Relaxed structures from a DFT study of Nb on Ru's site at the antiphase boundary on (110) in RuAl (Pm-3m)

They can include metastable forms and reference structures, such as a clean host or a free molecule. Learned potentials proposed many of the starting structures, and made any amorphous part.

A guest at one site (Al66NbRu65), relaxed in r2SCAN:
132
Lattice="0 8.4377 0 -8.9495 0 0 -1.4916 0.5593 23.3739" pbc="T T T"
Ru -8.94 1.808 0.938
Ru -5.964 1.809 0.935
Ru -2.969 1.809 0.935
Al -7.455 3.919 0.95
Al -4.467 3.917 0.947
Al -1.477 3.919 0.949
Ru -8.94 6.027 0.94
Ru -5.955 6.026 0.943
Ru -2.975 6.027 0.942
Al -7.455 8.137 0.942
Al -4.467 8.139 0.941
Al -1.477 8.137 0.941
Al -4.465 1.808 3.012
Ru -5.961 8.137 3.041
Ru -2.966 8.137 3.04
Al -7.462 1.81 3.051
Al -1.467 1.81 3.051
Ru -8.94 3.922 3.063
Ru -5.959 3.918 3.053
Ru -2.97 3.918 3.052
Al -7.453 6.027 3.052
Al -4.465 6.029 3.057
Al -1.476 6.027 3.05
Ru -8.939 8.135 3.053
Ru -5.932 1.814 5.114
Ru -2.998 1.812 5.114
Al -4.466 8.118 5.137
Ru -8.939 1.814 5.18
Al -7.459 3.911 5.189
Al -4.465 3.933 5.169
Al -1.471 3.909 5.188
Ru -8.94 6.021 5.175
Ru -5.972 6.022 5.152
Ru -2.954 6.023 5.151
Al -7.453 8.137 5.165
Al -1.475 8.138 5.164
Al -7.346 1.767 7.157
Al -4.466 1.798 7.229
Al -1.584 1.766 7.155
Al -4.466 6 7.228
Ru -5.962 3.915 7.286
Ru -2.969 3.915 7.285
Al -7.454 6.013 7.262
Al -1.476 6.012 7.263
Ru -5.939 8.106 7.253
Ru -2.991 8.105 7.251
Ru -8.94 8.163 7.357
Ru -8.94 3.807 7.497
Al -4.464 3.922 9.316
Al -7.358 8.087 9.309
Al -1.571 8.084 9.307
Al -4.464 8.213 9.311
Ru -5.968 1.809 9.424
Ru -2.957 1.808 9.421
Nb -8.945 1.939 9.405
Al -7.305 4.084 9.416
Al -1.625 4.088 9.417
Ru -8.938 6.065 9.481
Ru -5.894 6.071 9.48
Ru -3.035 6.071 9.482
Ru -7.447 2.373 11.548
Ru -1.492 2.371 11.549
Ru -4.473 2.366 11.555
Ru -7.458 6.587 11.586
Ru -4.47 6.602 11.592
Ru -1.481 6.588 11.589
Al -8.945 4.449 11.726
Al -5.966 8.692 11.73
Al -2.977 8.695 11.73
Al -5.942 4.483 11.768
Al -3 4.481 11.767
Al -8.943 8.678 11.785
Al -8.945 2.387 13.767
Al -5.961 2.39 13.781
Al -2.979 2.39 13.782
Ru -7.458 4.501 13.776
Ru -4.47 4.498 13.789
Ru -1.481 4.501 13.776
Al -8.944 6.609 13.803
Al -5.961 6.611 13.803
Al -2.979 6.61 13.805
Ru -7.446 8.715 13.781
Ru -4.469 8.719 13.771
Ru -1.492 8.714 13.779
Ru -7.455 2.378 15.879
Ru -4.472 2.379 15.886
Ru -1.486 2.379 15.881
Al -8.945 4.488 15.893
Al -5.967 4.489 15.894
Al -2.974 4.489 15.893
Ru -7.455 6.597 15.897
Ru -4.472 6.596 15.896
Ru -1.486 6.597 15.898
Al -8.945 8.711 15.89
Al -5.958 8.709 15.892
Al -2.982 8.708 15.891
Al -8.944 2.378 17.987
Al -5.966 2.378 17.988
Al -2.977 2.377 17.988
Ru -7.455 4.488 18.004
Ru -4.472 4.486 18.003
Ru -1.489 4.487 18.003
Al -8.945 6.596 17.998
Al -5.962 6.597 17.997
Al -2.98 6.597 17.995
Ru -7.455 8.706 18
Ru -4.472 8.708 18.002
Ru -1.488 8.707 17.999
Ru -7.454 2.379 20.101
Ru -4.471 2.378 20.1
Ru -1.487 2.379 20.099
Al -8.944 4.487 20.109
Al -5.962 4.486 20.11
Al -2.979 4.486 20.108
Ru -7.454 6.597 20.105
Ru -4.469 6.598 20.104
Ru -1.488 6.597 20.103
Al -8.944 8.706 20.105
Al -5.962 8.706 20.108
Al -2.978 8.706 20.106
Al -8.946 2.374 22.204
Al -5.96 2.373 22.207
Al -2.973 2.373 22.204
Ru -7.452 4.483 22.216
Ru -4.468 4.482 22.216
Ru -1.485 4.484 22.212
Al -8.942 6.592 22.21
Al -5.96 6.592 22.209
Al -2.976 6.592 22.21
Ru -7.452 8.702 22.212
Ru -4.467 8.701 22.212
Ru -1.484 8.7 22.207

A guest at one site (Al66NbRu65), relaxed in r2SCAN:
132
Lattice="0 8.4377 0 -8.9495 0 0 -1.4916 0.5593 23.3739" pbc="T T T"
Al -4.466 8.145 0.849
Ru -8.939 1.821 0.948
Ru -5.959 1.815 0.934
Ru -2.972 1.817 0.934
Al -7.456 3.926 0.945
Al -1.475 3.926 0.944
Ru -8.939 6.029 0.947
Ru -5.957 6.033 0.933
Ru -2.973 6.033 0.934
Al -7.462 8.144 0.921
Al -1.47 8.145 0.921
Al -4.467 3.925 0.951
Ru -5.98 3.928 3.042
Ru -2.947 3.928 3.041
Ru -8.94 8.147 3.037
Ru -5.895 8.148 2.957
Ru -3.034 8.147 2.958
Al -7.447 1.815 3.06
Al -1.483 1.814 3.059
Al -4.465 1.859 3.055
Ru -8.94 3.927 3.083
Al -7.446 6.042 3.06
Al -4.466 5.999 3.055
Al -1.483 6.042 3.059
Al -7.275 8.146 4.953
Al -1.657 8.146 4.956
Al -4.466 3.928 5.129
Ru -5.954 1.829 5.165
Ru -2.977 1.83 5.164
Al -7.452 3.93 5.173
Al -1.479 3.93 5.173
Ru -5.952 6.033 5.166
Ru -2.979 6.033 5.165
Al -4.466 8.149 5.155
Ru -8.941 1.66 5.313
Ru -8.941 6.191 5.303
Nb -8.937 8.157 7.078
Al -4.466 1.773 7.257
Al -7.34 1.948 7.3
Al -1.591 1.945 7.299
Ru -8.941 3.924 7.285
Ru -5.904 3.929 7.292
Ru -3.028 3.928 7.294
Al -7.354 5.909 7.296
Al -1.58 5.912 7.295
Al -4.466 6.079 7.264
Ru -6.081 8.144 7.286
Ru -2.855 8.144 7.284
Al -7.437 3.953 9.333
Al -1.491 3.953 9.333
Al -4.465 8.167 9.29
Ru -8.936 1.803 9.444
Al -4.464 3.969 9.361
Ru -8.94 6.081 9.44
Al -7.407 8.189 9.444
Al -1.521 8.188 9.442
Ru -5.936 1.833 9.493
Ru -2.987 1.833 9.493
Ru -5.952 6.056 9.494
Ru -2.977 6.058 9.494
Ru -7.458 2.35 11.571
Ru -4.47 2.36 11.588
Ru -1.485 2.351 11.573
Ru -7.46 6.579 11.582
Ru -4.472 6.566 11.591
Ru -1.486 6.578 11.585
Al -8.946 4.456 11.739
Al -5.97 4.451 11.747
Al -2.973 4.451 11.749
Al -8.946 8.677 11.764
Al -5.949 8.671 11.762
Al -2.992 8.67 11.761
Al -8.943 2.376 13.796
Al -5.966 2.377 13.798
Al -2.974 2.377 13.799
Ru -7.455 4.484 13.776
Ru -4.47 4.482 13.775
Ru -1.483 4.483 13.777
Al -8.944 6.595 13.803
Al -5.962 6.592 13.802
Al -2.977 6.592 13.803
Ru -7.451 8.703 13.784
Ru -4.47 8.703 13.785
Ru -1.487 8.703 13.784
Ru -7.454 2.367 15.892
Ru -4.47 2.366 15.891
Ru -1.486 2.368 15.892
Al -8.943 4.478 15.892
Al -5.961 4.478 15.89
Al -2.98 4.478 15.889
Ru -7.453 6.584 15.893
Ru -4.471 6.585 15.894
Ru -1.487 6.584 15.894
Al -8.943 8.697 15.892
Al -5.963 8.697 15.896
Al -2.978 8.697 15.894
Al -8.944 2.371 17.993
Al -5.962 2.371 17.994
Al -2.979 2.371 17.992
Ru -7.453 4.481 18.002
Ru -4.471 4.481 18.001
Ru -1.488 4.481 17.998
Al -8.944 6.59 17.993
Al -5.962 6.59 17.995
Al -2.979 6.59 17.993
Ru -7.454 8.7 17.999
Ru -4.471 8.7 17.999
Ru -1.487 8.7 17.995
Ru -7.455 2.377 20.103
Ru -4.469 2.376 20.103
Ru -1.487 2.378 20.1
Al -8.944 4.484 20.104
Al -5.96 4.484 20.105
Al -2.978 4.484 20.104
Ru -7.455 6.594 20.103
Ru -4.469 6.595 20.103
Ru -1.487 6.591 20.099
Al -8.95 8.703 20.091
Al -5.962 8.703 20.095
Al -2.971 8.703 20.091
Al -8.949 2.376 22.211
Al -5.96 2.374 22.205
Al -2.969 2.376 22.212
Ru -7.449 4.484 22.209
Ru -4.469 4.483 22.21
Ru -1.484 4.484 22.204
Al -8.949 6.591 22.21
Al -5.959 6.594 22.204
Al -2.97 6.591 22.211
Ru -7.462 8.702 22.184
Ru -4.457 8.703 22.183
Ru -1.484 8.703 22.195

A guest at one site (Al66NbRu65), relaxed in r2SCAN:
132
Lattice="0 8.4377 0 -8.9495 0 0 -1.4916 0.5593 23.3739" pbc="T T T"
Ru -8.94 1.816 0.919
Ru -5.907 1.814 0.865
Ru -3.025 1.814 0.866
Al -1.479 3.923 0.95
Al -4.466 3.956 0.938
Ru -5.976 6.033 0.931
Ru -2.953 6.034 0.93
Al -4.466 8.112 0.938
Al -7.453 3.924 0.952
Ru -8.94 6.034 0.974
Al -7.454 8.146 0.953
Al -1.478 8.146 0.952
Al -7.314 1.818 2.868
Al -1.616 1.817 2.866
Ru -5.948 3.93 3.047
Ru -2.98 3.929 3.047
Al -4.464 6.035 3.007
Ru -5.948 8.141 3.046
Ru -2.981 8.141 3.046
Al -4.466 1.817 3.059
Al -7.452 6.035 3.065
Al -1.478 6.035 3.065
Ru -8.941 3.801 3.168
Ru -8.94 8.273 3.173
Nb -8.942 1.804 5.078
Ru -6.119 1.816 5.167
Ru -2.808 1.817 5.164
Al -4.466 3.856 5.165
Al -7.349 4.067 5.179
Al -1.581 4.068 5.18
Ru -8.94 6.04 5.168
Ru -5.878 6.034 5.167
Ru -3.051 6.033 5.169
Al -7.337 7.997 5.179
Al -1.594 7.995 5.179
Al -4.465 8.207 5.167
Al -4.466 1.809 7.246
Ru -8.94 3.854 7.214
Ru -8.94 8.22 7.206
Ru -5.947 3.919 7.299
Ru -2.986 3.918 7.297
Al -7.447 6.029 7.26
Al -4.466 6.029 7.305
Al -1.484 6.029 7.261
Ru -5.95 8.141 7.302
Ru -2.983 8.141 7.301
Al -7.371 1.814 7.398
Al -1.562 1.814 7.399
Al -7.457 3.945 9.315
Al -1.473 3.945 9.314
Al -4.464 3.956 9.342
Al -7.462 8.161 9.316
Al -4.464 8.158 9.34
Al -1.468 8.16 9.315
Ru -8.941 1.822 9.498
Ru -5.939 1.827 9.522
Ru -2.99 1.828 9.523
Ru -8.94 6.033 9.464
Ru -5.969 6.043 9.489
Ru -2.96 6.043 9.49
Ru -7.451 2.361 11.595
Ru -4.471 2.363 11.614
Ru -1.49 2.361 11.598
Ru -7.457 6.578 11.576
Ru -4.472 6.572 11.583
Ru -1.487 6.579 11.579
Al -8.946 4.458 11.729
Al -5.965 4.455 11.741
Al -2.976 4.455 11.74
Al -8.945 8.675 11.738
Al -5.964 8.666 11.741
Al -2.977 8.667 11.742
Al -8.942 2.384 13.803
Al -5.965 2.384 13.807
Al -2.976 2.384 13.807
Ru -7.455 4.493 13.773
Ru -4.47 4.493 13.776
Ru -1.484 4.493 13.772
Al -8.943 6.603 13.796
Al -5.963 6.601 13.797
Al -2.977 6.602 13.797
Ru -7.453 8.709 13.773
Ru -4.47 8.708 13.774
Ru -1.485 8.709 13.774
Ru -7.455 2.373 15.891
Ru -4.471 2.374 15.891
Ru -1.487 2.374 15.889
Al -8.944 4.485 15.887
Al -5.963 4.485 15.888
Al -2.978 4.486 15.886
Ru -7.453 6.593 15.891
Ru -4.471 6.592 15.891
Ru -1.487 6.593 15.889
Al -8.943 8.704 15.887
Al -5.962 8.705 15.888
Al -2.98 8.704 15.887
Al -8.949 2.376 17.981
Al -5.962 2.376 17.984
Al -2.975 2.376 17.981
Ru -7.455 4.487 17.999
Ru -4.47 4.487 17.998
Ru -1.488 4.488 17.994
Al -8.945 6.595 17.991
Al -5.962 6.594 17.993
Al -2.978 6.595 17.99
Ru -7.455 8.703 17.999
Ru -4.471 8.704 17.999
Ru -1.488 8.703 17.994
Ru -7.461 2.379 20.08
Ru -4.462 2.379 20.079
Ru -1.487 2.379 20.087
Al -8.95 4.488 20.103
Al -5.961 4.488 20.101
Al -2.972 4.488 20.103
Ru -7.454 6.598 20.102
Ru -4.468 6.598 20.102
Ru -1.487 6.598 20.096
Al -8.95 8.705 20.104
Al -5.961 8.706 20.101
Al -2.972 8.706 20.103
Al -5.959 2.376 22.132
Al -8.952 2.376 22.187
Al -2.967 2.377 22.188
Ru -7.454 4.486 22.201
Ru -4.465 4.487 22.201
Ru -1.484 4.491 22.21
Al -8.952 6.595 22.214
Al -5.96 6.595 22.214
Al -2.965 6.595 22.214
Ru -7.453 8.703 22.202
Ru -4.464 8.702 22.201
Ru -1.484 8.7 22.21

A guest at one site (Al66NbRu65), relaxed in r2SCAN:
132
Lattice="0 8.4377 0 -8.9495 0 0 -1.4916 0.5593 23.3739" pbc="T T T"
Ru -6.127 1.813 0.947
Ru -2.796 1.815 0.943
Al -4.467 3.849 0.944
Al -7.342 4.073 0.942
Al -1.59 4.077 0.943
Ru -8.94 6.031 0.948
Ru -5.868 6.034 0.944
Ru -3.064 6.034 0.946
Al -7.347 7.996 0.944
Al -1.585 7.993 0.944
Al -4.466 8.22 0.943
Nb -8.946 1.82 0.954
Al -4.464 1.813 3.049
Ru -8.939 3.815 2.951
Ru -8.937 8.241 2.957
Ru -5.948 3.924 3.063
Ru -2.982 3.923 3.061
Al -7.45 6.031 3.056
Al -4.465 6.031 3.115
Al -1.479 6.032 3.057
Ru -5.946 8.139 3.063
Ru -2.982 8.139 3.061
Al -7.344 1.811 3.225
Al -1.586 1.81 3.226
Ru -8.94 6.034 5.146
Ru -8.939 1.815 5.195
Ru -5.915 1.814 5.225
Ru -3.016 1.814 5.226
Al -7.453 3.92 5.161
Al -4.465 3.947 5.177
Al -1.478 3.92 5.16
Ru -5.974 6.034 5.181
Ru -2.957 6.033 5.18
Al -7.453 8.143 5.162
Al -4.465 8.115 5.178
Al -1.479 8.143 5.161
Al -7.452 1.804 7.279
Al -4.466 1.805 7.322
Al -1.481 1.804 7.278
Ru -8.942 3.919 7.285
Ru -5.961 3.917 7.295
Ru -2.973 3.917 7.294
Al -7.457 6.023 7.26
Al -4.466 6.023 7.262
Al -1.476 6.023 7.26
Ru -8.941 8.13 7.286
Ru -5.959 8.133 7.297
Ru -2.973 8.133 7.296
Al -7.452 3.95 9.323
Al -4.465 3.951 9.326
Al -1.479 3.95 9.322
Al -7.452 8.167 9.324
Al -4.464 8.165 9.328
Al -1.478 8.167 9.323
Ru -8.939 1.827 9.487
Ru -5.959 1.826 9.493
Ru -2.969 1.826 9.494
Ru -8.939 6.046 9.482
Ru -5.957 6.045 9.482
Ru -2.972 6.045 9.482
Ru -7.456 2.365 11.581
Ru -4.471 2.366 11.582
Ru -1.487 2.366 11.581
Ru -7.453 6.582 11.577
Ru -4.471 6.583 11.576
Ru -1.486 6.582 11.575
Al -8.944 4.461 11.732
Al -5.963 4.46 11.733
Al -2.979 4.461 11.731
Al -8.945 8.677 11.732
Al -5.963 8.677 11.735
Al -2.979 8.677 11.733
Al -8.948 2.386 13.784
Al -5.962 2.386 13.787
Al -2.974 2.386 13.784
Ru -7.453 4.494 13.768
Ru -4.469 4.494 13.768
Ru -1.487 4.495 13.765
Al -8.943 6.604 13.788
Al -5.961 6.604 13.791
Al -2.979 6.604 13.788
Ru -7.453 8.712 13.768
Ru -4.469 8.712 13.768
Ru -1.486 8.71 13.764
Ru -7.46 2.376 15.869
Ru -4.465 2.376 15.869
Ru -1.487 2.377 15.874
Al -8.949 4.489 15.881
Al -5.962 4.487 15.882
Al -2.974 4.488 15.882
Ru -7.453 6.595 15.885
Ru -4.47 6.595 15.885
Ru -1.487 6.596 15.877
Al -8.949 8.706 15.882
Al -5.962 8.707 15.881
Al -2.974 8.707 15.881
Al -5.962 2.377 17.928
Al -8.953 2.376 17.968
Al -2.971 2.377 17.969
Ru -7.458 4.488 17.99
Ru -4.467 4.489 17.989
Ru -1.487 4.491 17.994
Al -8.956 6.596 17.988
Al -5.963 6.596 17.99
Al -2.967 6.595 17.988
Ru -7.457 8.705 17.99
Ru -4.468 8.704 17.989
Ru -1.488 8.701 17.993
Ru -7.414 2.379 20.037
Ru -4.51 2.378 20.038
Ru -1.486 2.378 20.071
Al -8.953 4.486 20.113
Al -5.961 4.512 20.094
Al -2.968 4.485 20.111
Ru -7.471 6.597 20.084
Ru -4.451 6.598 20.083
Ru -1.486 6.597 20.117
Al -8.953 8.707 20.112
Al -5.962 8.681 20.095
Al -2.968 8.707 20.11
Al -3.073 2.375 22.044
Al -8.845 2.375 22.05
Al -5.961 2.375 22.218
Ru -7.442 4.486 22.199
Ru -4.477 4.485 22.199
Al -8.947 6.594 22.212
Al -5.959 6.594 22.153
Al -2.972 6.594 22.213
Ru -7.442 8.702 22.2
Ru -4.475 8.702 22.199
Ru -1.485 4.388 22.307
Ru -1.485 8.798 22.306

A guest at one site (Al66NbRu65), relaxed in r2SCAN:
132
Lattice="0 8.4377 0 -8.9495 0 0 -1.4916 0.5593 23.3739" pbc="T T T"
Ru -5.956 1.71 0.847
Ru -5.956 6.13 0.85
Al -7.443 3.923 0.945
Al -4.471 3.922 0.944
Al -1.482 8.142 0.934
Ru -8.947 1.815 0.957
Ru -2.965 1.814 0.958
Al -1.483 3.922 1.002
Ru -8.949 6.028 0.958
Ru -2.965 6.028 0.959
Al -7.552 8.14 1.109
Al -4.363 8.14 1.111
Ru -5.956 3.923 3.039
Al -7.44 1.811 3.051
Al -4.473 1.811 3.052
Al -1.48 1.842 3.068
Ru -8.918 3.923 3.071
Ru -2.994 3.923 3.073
Al -7.439 6.035 3.052
Al -4.473 6.036 3.053
Al -1.481 6.004 3.069
Ru -8.983 8.141 3.118
Ru -5.956 8.143 3.082
Ru -2.927 8.142 3.117
Ru -8.936 1.817 5.171
Ru -5.956 1.82 5.167
Ru -2.976 1.818 5.171
Al -7.438 3.923 5.17
Al -4.476 3.924 5.171
Al -1.481 3.923 5.167
Ru -8.937 6.034 5.171
Ru -5.957 6.031 5.167
Ru -2.975 6.034 5.171
Al -7.441 8.142 5.187
Al -4.472 8.142 5.186
Al -1.482 8.143 5.232
Al -7.445 1.807 7.261
Al -4.469 1.807 7.262
Al -1.482 1.806 7.262
Ru -8.941 3.917 7.287
Ru -5.957 3.917 7.293
Ru -2.973 3.917 7.286
Al -7.445 6.024 7.261
Al -4.469 6.024 7.26
Al -1.482 6.025 7.262
Ru -8.935 8.136 7.303
Ru -5.957 8.136 7.297
Ru -2.979 8.135 7.304
Al -7.449 3.952 9.322
Al -4.463 3.952 9.323
Al -1.482 3.952 9.321
Al -7.444 8.171 9.33
Al -4.469 8.171 9.332
Al -1.48 8.17 9.33
Ru -8.938 1.83 9.476
Ru -5.956 1.83 9.478
Ru -2.972 1.828 9.477
Ru -8.938 6.046 9.476
Ru -5.956 6.046 9.478
Ru -2.973 6.047 9.476
Ru -7.454 2.363 11.572
Ru -4.472 2.364 11.574
Ru -1.487 2.362 11.574
Ru -7.454 6.579 11.572
Ru -4.472 6.58 11.574
Ru -1.488 6.581 11.573
Al -8.947 4.458 11.727
Al -5.961 4.457 11.728
Al -2.979 4.457 11.729
Al -8.942 8.676 11.718
Al -5.967 8.676 11.72
Al -2.98 8.677 11.72
Ru -4.475 8.711 13.747
Ru -1.481 8.712 13.746
Al -8.941 2.386 13.79
Al -5.965 2.385 13.789
Al -2.979 2.384 13.787
Ru -7.453 4.492 13.757
Ru -4.469 4.492 13.763
Ru -1.487 4.492 13.764
Al -8.941 6.602 13.788
Al -5.965 6.602 13.789
Al -2.978 6.603 13.787
Ru -7.453 8.711 13.753
Al -2.979 8.705 15.818
Ru -7.453 2.378 15.883
Ru -4.473 2.375 15.879
Ru -1.485 2.375 15.879
Al -8.934 4.485 15.879
Al -5.972 4.486 15.88
Al -2.98 4.486 15.883
Ru -7.454 6.59 15.883
Ru -4.474 6.592 15.879
Ru -1.484 6.592 15.879
Al -8.938 8.705 15.863
Al -5.969 8.705 15.863
Ru -4.427 8.706 17.932
Ru -1.533 8.705 17.932
Al -8.937 2.374 17.997
Al -5.971 2.374 17.998
Al -2.98 2.405 17.981
Ru -7.455 4.487 18.01
Ru -4.492 4.486 17.979
Ru -1.467 4.487 17.977
Al -8.937 6.598 17.998
Al -5.97 6.598 17.999
Al -2.98 6.567 17.982
Ru -7.454 8.705 17.968
Al -9.047 8.707 19.939
Al -5.858 8.707 19.941
Al -2.978 4.487 20.047
Ru -4.461 2.381 20.092
Ru -1.496 2.381 20.091
Al -8.939 4.487 20.106
Al -5.967 4.487 20.105
Ru -4.463 6.594 20.093
Ru -1.496 6.595 20.092
Al -2.979 8.705 20.115
Ru -7.455 2.28 20.2
Ru -7.454 6.699 20.203
Al -2.976 2.302 22.212
Al -9.048 2.522 22.211
Al -5.854 2.522 22.211
Ru -7.451 4.484 22.212
Ru -4.382 4.485 22.211
Ru -1.571 4.484 22.213
Al -9.048 6.447 22.213
Al -5.854 6.446 22.213
Al -2.976 6.667 22.212
Ru -10.268 8.703 22.21
Nb -7.451 8.703 22.212
Ru -4.633 8.703 22.214
